Relaxed structures: amorphous C65B16H14N5 at 2.111 g/cm³

A learned potential made each cell by melting and quenching, and DFT then relaxed it at 0 K.

A cell of the glass, at a fixed density (B18C71H15N5), relaxed in r2SCAN+rVV10:
109
Lattice="9.6221 0 0 0 9.6221 0 0 0 9.6221" pbc="T T T"
C 5.565 2.569 0.138
C 1.004 1.532 0.245
C 7.976 3.549 0.231
C 1.294 6 0.151
C 7.647 5.967 0.153
H 0.371 9.148 0.193
N 2.338 3.635 0.33
B 4.181 6.002 0.327
C 7.191 8.661 0.283
B 7.267 2.1 0.474
N 5.106 4.962 0.632
C 7.12 7.191 0.684
C 0.423 0.443 0.783
B 2.359 5.056 0.79
C 1.056 7.155 0.775
C 7.909 4.807 0.9
C 4.311 0.61 1.027
B 1.281 2.866 0.967
H 4.451 9.173 1.27
B 5.456 1.702 1.457
C 7.039 9.348 1.534
H 3.391 0.877 1.584
C 7.182 1.129 1.711
C 3.337 5.873 1.729
C 6.493 7.172 1.944
C 1.721 7.743 1.892
B 4.8 5.382 1.953
C 0.314 0.203 2.227
C 0.767 3.549 2.225
C 8.061 4.694 2.402
C 2.907 7.118 2.362
C 6.571 8.425 2.544
H 7.584 3.704 2.621
C 1.204 8.843 2.67
H 1.686 3.507 2.822
C 9.509 4.38 2.825
C 5.83 6.168 2.848
C 7.863 1.412 2.967
H 3.494 2.838 3.135
C 9.169 0.976 3.204
B 5.57 2.032 3.23
B 7.098 5.388 3.425
H 8.766 7.406 3.401
C 3.651 7.554 3.53
C 4.229 2.366 3.79
C 6.978 1.927 3.933
C 5.075 7.113 3.881
C 6.056 8.327 3.862
H 3.755 5.02 4.042
C 0.425 4.906 4.08
B 1.805 9.065 4.051
N 8.944 7.332 4.4
C 3.025 8.308 4.522
C 9.599 1.067 4.559
H 1.504 3.103 4.613
B 0.104 6.248 4.828
C 1.239 4.125 4.86
H 6.52 4.183 4.92
C 7.174 5.074 4.943
C 1.173 0.462 4.957
C 4.198 5.148 5.027
C 6.748 8.748 5.006
C 7.483 2.109 5.219
C 4.201 2.671 5.166
C 4.933 6.447 5.248
H 8.109 4.679 5.343
B 8.109 8.095 5.28
C 8.773 1.66 5.553
C 4.298 4.007 5.756
B 6.298 5.928 5.873
C 3.479 8.344 5.94
H 6.891 2.53 6.022
C 1.655 0.621 6.249
C 5.34 0.654 6.221
C 4.523 1.741 6.218
B 1.384 4.753 6.207
N 0.682 6.072 6.188
C 6.338 9.419 6.236
C 4.325 7.332 6.323
C 8.186 8.117 6.828
C 9.241 1.695 6.897
B 2.862 9.509 6.853
C 4.854 3.827 7.101
C 0.921 1.325 7.216
C 7.291 9.015 7.334
C 0.241 6.338 7.411
C 4.644 2.447 7.451
C 6.261 5.91 7.455
C 1.47 4.268 7.659
B 4.904 6.853 7.683
C 8.807 7.217 7.794
C 5.677 4.589 7.887
C 8.392 2.085 8.013
C 0.068 4.221 8.213
B 7.561 6.231 8.275
C 2.85 0.38 8.423
C 1.698 1.557 8.492
C 0.79 5.456 8.464
B 2.089 3.175 8.589
C 8.66 3.378 8.612
C 4.813 1.87 8.729
C 7.333 9.473 8.708
C 7.614 1.265 8.827
H 3.306 7.486 8.831
H 9.122 7.68 8.764
N 4.153 6.93 8.886
H 2.364 9.188 8.986
C 4.043 0.83 9.193
B 5.698 4.054 9.364

A cell of the glass, at a fixed density (B18C74H16N6), relaxed in r2SCAN+rVV10:
114
Lattice="9.7645 0 0 0 9.7645 0 0 0 9.7645" pbc="T T T"
C 0.554 7.193 0.254
C 0.532 1.308 0.356
C 1.164 4.608 0.677
N 4.947 7.572 0.723
C 0.686 8.549 0.733
C 5.77 1.737 0.924
H 6.455 5.973 0.899
C 1.285 6.091 0.887
B 4.273 6.34 0.85
C 6.753 9.183 0.857
H 7.69 8.669 1.072
C 6.687 0.748 1.446
C 4.284 3.616 1.36
C 1.06 1.459 1.635
N 7.13 5.757 1.623
B 5.444 8.569 1.586
C 1.97 3.885 1.671
B 7.664 4.497 1.741
C 5.031 2.533 1.805
C 2.29 6.559 1.824
C 1.426 8.801 1.913
N 8.127 3.37 2.111
C 3.61 5.855 2.141
C 1.702 2.633 2.189
C 3.315 4.393 2.272
C 1.464 0.348 2.397
C 2.328 7.826 2.357
C 7.328 0.921 2.645
H 9.248 6.589 2.817
N 4.735 8.887 2.818
H 5.032 2.28 2.86
B 7.163 6.522 2.863
B 7.668 2.406 3.009
C 5.924 8.451 3.326
C 2.307 2.182 3.406
N 8.442 6.851 3.38
B 3.566 7.97 3.353
C 4.323 6.449 3.468
C 2.141 0.804 3.576
B 7.101 9.503 3.587
C 5.855 7.013 3.667
C 3.419 4.225 3.81
H 0.378 4.361 3.8
C 2.952 2.986 4.354
C 4.074 5.278 4.424
C 7.455 2.394 4.528
H 8.616 4.726 4.481
C 2.609 0.155 4.72
B 8.711 7.272 4.717
C 3.109 8.528 4.737
C 9.647 4.504 4.777
H 5.355 2.291 4.886
H 2.372 7.783 5.024
C 8.729 1.942 5.125
C 7.612 9.422 5.068
C 6.354 1.985 5.2
B 6.383 7.01 5.172
C 8.801 0.562 5.364
N 0.208 7.096 5.364
B 9.635 3.117 5.54
B 0.563 5.701 5.527
H 3.903 8.438 5.489
C 2.974 2.419 5.632
C 7.597 7.954 5.617
C 4.745 5.05 5.718
C 2.813 1.004 5.842
B 6.545 0.624 5.856
C 5.877 5.856 6.025
B 0.622 8.226 6.216
C 0.036 9.724 6.176
H 3.307 6.509 6.498
C 4.428 4.029 6.714
C 0.683 3.019 6.818
C 1.515 5.368 6.771
H 4.798 9.573 6.779
C 3.129 3.216 6.918
C 1.798 3.928 6.927
C 6.808 5.478 7.028
C 1.923 7.962 7.006
C 5.848 9.752 7.033
C 2.922 0.573 7.203
C 2.434 6.514 7.186
C 7.865 7.794 7.193
C 0.098 0.651 7.444
H 0.626 5.474 7.416
C 7.78 6.342 7.541
C 5.427 3.667 7.594
C 6.741 4.214 7.645
C 2.771 8.89 7.566
C 0.413 2.016 7.8
B 6.685 8.679 7.806
B 3.043 1.884 8.004
C 9.104 8.168 8.063
C 9.586 9.464 8.441
B 5.89 0.641 8.456
C 7.806 3.741 8.457
C 8.739 5.909 8.47
B 3.319 6.538 8.464
C 3.561 8.154 8.626
H 7.766 2.718 8.804
C 8.898 4.523 8.837
H 5.115 5.744 8.755
C 5.069 3.115 8.893
C 9.452 7.068 8.896
H 2.889 1.99 9.169
C 0.413 2.401 9.199
B 4.937 8.318 9.243
C 6.276 9.122 9.221
C 5.639 1.905 9.303
C 4.201 5.484 9.332
C 0.305 3.889 9.532
H 2.962 8.311 9.544
C 0.278 9.695 9.733
C 4.419 4.027 9.76

A cell of the glass, at a fixed density (B18C74H16N6), relaxed in r2SCAN+rVV10:
114
Lattice="9.7645 0 0 0 9.7645 0 0 0 9.7645" pbc="T T T"
H 6.43 1.056 0.11
H 8.594 6.634 0.155
C 2.277 6.702 0.207
H 7.223 7.45 0.399
B 8.065 9.473 0.354
C 9.372 5.99 0.534
C 3.861 0.119 0.732
N 7.309 3.868 0.735
B 0.883 7.332 0.698
C 5.007 8.998 0.737
C 1.659 1.898 0.813
C 0.729 2.976 0.814
N 3.112 5.811 0.819
B 5.912 4.112 1.012
C 7.593 9.025 1.85
C 3.571 0.909 1.887
C 9.082 5.497 1.926
C 5.969 9.123 1.943
C 2.446 1.74 1.955
C 0.033 3.212 2.045
B 8.436 3.97 2.032
H 5.571 4.406 2.111
B 3.292 6.153 2.229
C 0.593 7.563 2.266
H 9.066 0.807 2.52
B 7.363 7.525 2.468
H 1.535 9.411 2.581
C 5.807 0.651 2.673
C 5.858 7.725 2.657
C 8.134 0.372 2.897
C 4.552 1.187 2.874
C 0.014 6.316 2.932
C 8.159 6.274 2.94
C 4.632 6.849 2.944
C 6.945 1.366 3.007
H 4.993 5.805 2.975
C 2.107 2.447 3.13
C 1.05 8.558 3.052
C 0.799 2.998 3.238
N 2.499 5.969 3.391
C 6.773 2.667 3.638
C 7.789 3.828 3.578
C 7.385 5.329 3.781
C 4.403 2.181 3.859
B 1.126 5.889 3.928
B 3.414 6.916 4.008
C 3.047 2.597 4.18
B 5.915 7.43 4.243
C 5.557 2.861 4.314
C 8.358 9.697 4.372
C 0.892 8.606 4.525
C 0.359 3.333 4.576
C 6.433 5.927 4.627
C 8.75 3.594 4.758
H 0.981 5.708 5.084
C 9.412 9.158 5.076
C 5.43 8.518 5.234
C 7.371 0.38 5.34
C 2.709 3.132 5.437
C 3.126 7.559 5.411
C 5.636 5.198 5.544
H 3.121 5.326 5.492
C 5.428 3.709 5.569
C 1.716 8.166 5.556
C 1.306 3.365 5.707
C 6.276 9.544 5.828
H 7.749 1.205 5.948
C 4.223 8.472 5.87
C 8.221 3.715 6.063
C 3.404 6.109 6.201
B 4.052 3.219 6.298
C 4.849 5.949 6.536
B 6.737 3.612 6.575
C 9.486 9.036 6.582
H 7.793 6.022 6.667
C 1.002 8.419 6.827
C 0.763 3.782 6.984
H 1.505 5.921 7.047
C 9.147 3.995 7.082
C 5.878 0.173 7.212
H 2.552 0.483 7.321
C 2.532 5.886 7.408
B 4.393 8.903 7.375
B 4.659 1.029 7.539
C 4.17 2.538 7.674
C 7.901 6.124 7.744
C 5.278 6.599 7.656
C 8.67 9.386 7.704
H 8.612 6.94 7.89
C 3.363 0.162 7.972
B 7.208 0.239 8.044
N 6.526 3.544 8.025
C 1.415 8.059 8.109
H 3.206 2.479 8.154
C 8.641 4.807 8.242
C 1.49 3.946 8.261
C 2.651 4.722 8.337
C 6.572 6.577 8.309
C 4.355 7.57 8.387
B 5.184 3.363 8.503
B 2.683 7.146 8.491
H 1.257 1.286 8.594
C 9.127 8.999 9.026
B 7.493 3.952 9.054
C 0.529 8.264 9.209
C 3.033 0.354 9.345
N 7.253 0.672 9.428
C 9.539 4.926 9.355
C 1.898 1.163 9.46
C 0.645 3.783 9.482
C 6.425 7.292 9.466
B 3.64 4.8 9.628
C 5.178 7.973 9.583
N 4.833 4.02 9.763

A cell of the glass, at a fixed density (B18C71H15N5), relaxed in r2SCAN+rVV10:
109
Lattice="9.6221 0 0 0 9.6221 0 0 0 9.6221" pbc="T T T"
C 0.411 4.629 0.1
C 4.815 4.551 0.172
C 0.842 6.01 0.199
C 2.115 8.696 0.272
H 2.749 1.955 0.472
C 3.845 2.054 0.527
B 5.471 0.42 0.634
B 4.858 6.062 0.725
C 6.234 6.823 0.727
C 1.447 0.235 0.805
C 4.04 3.576 0.81
N 6.839 0.736 0.897
C 8.91 7.664 1.046
C 9.034 2.577 1.122
N 3.713 6.788 1.1
C 9.612 3.87 1.184
B 3.221 8.103 1.152
C 0.37 6.85 1.349
C 4.375 0.859 1.666
C 6.646 7.68 1.782
H 2.226 3.647 1.863
C 3.21 4.135 1.911
C 7.957 8.052 2.092
C 1.941 0.43 2.242
B 7.331 1.053 2.178
H 0.049 4.316 2.173
B 3.288 5.785 2.234
C 8.363 2.162 2.257
C 3.349 9.344 2.331
H 5.879 7.871 2.529
H 2.028 1.472 2.564
H 5.435 5.27 2.74
C 0.78 6.893 2.724
B 5.073 1.516 2.902
H 1.223 9.575 2.919
C 2.13 6.333 3.21
H 8.069 4.061 3.322
C 4.484 5.394 3.286
N 6.445 0.88 3.412
C 3.899 3.94 3.372
C 8.021 2.977 3.462
C 3.634 8.42 3.547
C 4.828 2.789 3.638
B 8.596 8.287 3.553
N 0.162 7.546 3.659
B 6.598 2.422 3.899
C 1.743 5.18 4.039
B 2.507 3.859 4.127
C 2.595 7.512 4.108
H 8.707 2.719 4.287
C 4.756 7.798 4.255
C 4.866 6.305 4.42
B 6.763 9.448 4.427
H 3.46 1.281 4.671
N 8.111 9.028 4.755
C 1.926 2.735 5.022
C 5.546 2.82 4.956
C 2.542 1.491 5.206
C 1.168 5.437 5.239
C 5.625 8.682 5.174
C 5.666 5.639 5.367
C 2.258 7.614 5.462
H 4.966 9.472 5.55
H 5.268 1.968 5.58
C 0.792 3.011 5.819
B 5.776 4.095 5.87
C 8.494 4.77 5.867
C 8.047 6.167 5.925
C 6.646 6.514 5.938
C 1.971 0.496 5.988
C 0.377 4.434 5.979
C 1.517 6.552 6.07
H 8.796 6.936 6.096
C 2.662 8.829 6.229
C 7.499 3.879 6.314
B 8.391 8.91 6.273
C 6.083 7.846 6.438
C 0.747 0.739 6.615
C 0.252 2.068 6.711
B 7.772 2.588 7.103
B 7.385 5.239 7.102
C 3.704 8.766 7.115
C 9.582 9.262 7.139
B 4.672 7.552 7.161
H 4.016 3.864 7.347
C 7.169 8.588 7.294
C 5.11 3.729 7.37
C 0.644 4.83 7.384
C 1.214 6.122 7.417
C 6.581 1.643 7.456
H 4.366 6.497 7.621
C 5.373 2.29 7.735
C 4.138 0.088 8.08
C 6.727 0.264 8.081
B 9.246 2.625 8.143
C 0.251 4.036 8.427
C 6.624 5.439 8.369
C 7.627 7.728 8.518
C 5.587 4.512 8.587
C 0.172 8.989 8.622
B 4.438 1.492 8.737
C 1.279 6.713 8.688
C 5.356 0.024 8.782
C 1.398 8.135 8.889
C 6.831 6.639 9.114
B 7.639 0.841 9.344
C 8.675 8.119 9.275
C 9.014 1.671 9.486
C 0.389 0.567 9.591

A cell of the glass, at a fixed density (B18C74H16N6), relaxed in r2SCAN+rVV10:
114
Lattice="9.7645 0 0 0 9.7645 0 0 0 9.7645" pbc="T T T"
C 6.406 0.414 0.001
C 5.429 1.647 0.001
C 8.321 1.792 0.149
C 5.953 6.357 0.136
B 1.681 3.948 0.16
B 4.018 3.974 0.193
C 8.355 7.137 0.447
B 4.208 0.775 0.506
H 5.657 7.305 0.585
C 1.637 9.183 0.573
N 2.831 4.582 0.723
C 6.048 2.779 0.78
C 0.459 3.357 0.83
H 3.594 7.752 0.768
C 5.418 3.998 0.869
C 0.519 8.42 0.872
H 6.504 0.018 1.019
H 2.263 1.396 1.054
C 6.034 5.29 1.235
B 7.473 2.47 1.275
C 2.243 0.432 1.591
C 3.864 8.191 1.728
C 8.313 7.41 1.811
C 3.841 9.732 1.787
B 2.529 5.198 2.003
H 4.858 7.819 1.988
C 0.775 3.02 2.106
C 9.475 8.237 2.102
C 6.654 5.628 2.419
N 2.351 6.403 2.525
H 8.544 3.759 2.643
C 1.283 0.658 2.711
C 0.424 1.734 2.704
C 7.46 6.794 2.732
H 6.574 0.92 2.769
C 7.902 2.875 2.753
B 2.815 7.679 2.832
B 1.532 3.984 3.006
H 8.384 0.731 3.124
C 4.607 0.166 3.159
H 5.205 9.008 3.232
C 5.663 1.198 3.288
C 8.802 1.715 3.361
C 0.045 8.423 3.386
C 6.693 3.378 3.514
C 6.357 4.725 3.558
C 1.128 9.339 3.777
C 5.668 2.418 3.888
N 2.47 8.663 3.894
C 7.674 7.227 4.083
B 3.496 9.659 4.208
C 1.42 4.405 4.398
H 9.632 6.679 4.444
C 9.07 7.642 4.405
C 5.403 5.289 4.514
H 1.715 5.443 4.497
B 9.669 1.658 4.661
C 4.574 2.926 4.679
C 0.715 0.348 5.003
C 4.55 4.33 5.017
C 6.794 7.409 5.16
B 5.408 6.668 5.252
C 3.62 2.213 5.383
H 1.626 0.699 5.488
C 3.628 0.76 5.481
C 1.175 3.775 5.687
C 0.051 2.702 5.783
C 8.981 8.21 5.788
C 3.543 4.601 5.955
C 9.591 9.524 6.022
B 8.352 3.17 6.12
C 7.52 8.203 6.13
H 7.291 1.328 6.189
B 2.719 3.249 6.212
C 4.216 6.993 6.359
N 7.219 2.302 6.454
N 8.278 4.532 6.498
C 3.247 5.841 6.452
H 9.456 7.514 6.476
C 0.951 4.974 6.579
C 3.852 0.12 6.678
C 9.423 5.226 6.888
B 3.517 8.354 6.904
C 1.926 5.96 7
C 9.218 0.489 7.093
B 0.008 1.907 7.129
B 6.127 2.71 7.3
B 7.208 4.947 7.333
C 7.134 8.884 7.285
N 6.074 4.138 7.511
C 2.746 3.162 7.789
C 4.969 7.13 7.752
B 5.901 8.308 7.759
C 4.064 0.849 7.917
C 9.134 6.093 7.934
C 1.594 7.007 7.896
C 2.431 8.157 8.042
C 8.213 9.684 8.051
B 4.903 4.61 8.153
C 4.969 2.058 8.262
C 7.785 5.985 8.271
C 0.408 2.591 8.402
C 4.022 3.328 8.528
C 0.325 6.913 8.541
C 1.649 3.282 8.57
H 8.766 8.892 8.579
C 5.085 6.102 8.663
C 3.44 0.357 9.038
C 2.399 9.118 9.074
C 7.719 0.78 9.188
H 5.913 9.34 9.223
C 7.373 6.503 9.454
C 9.528 2.51 9.625
C 9.638 7.519 9.708
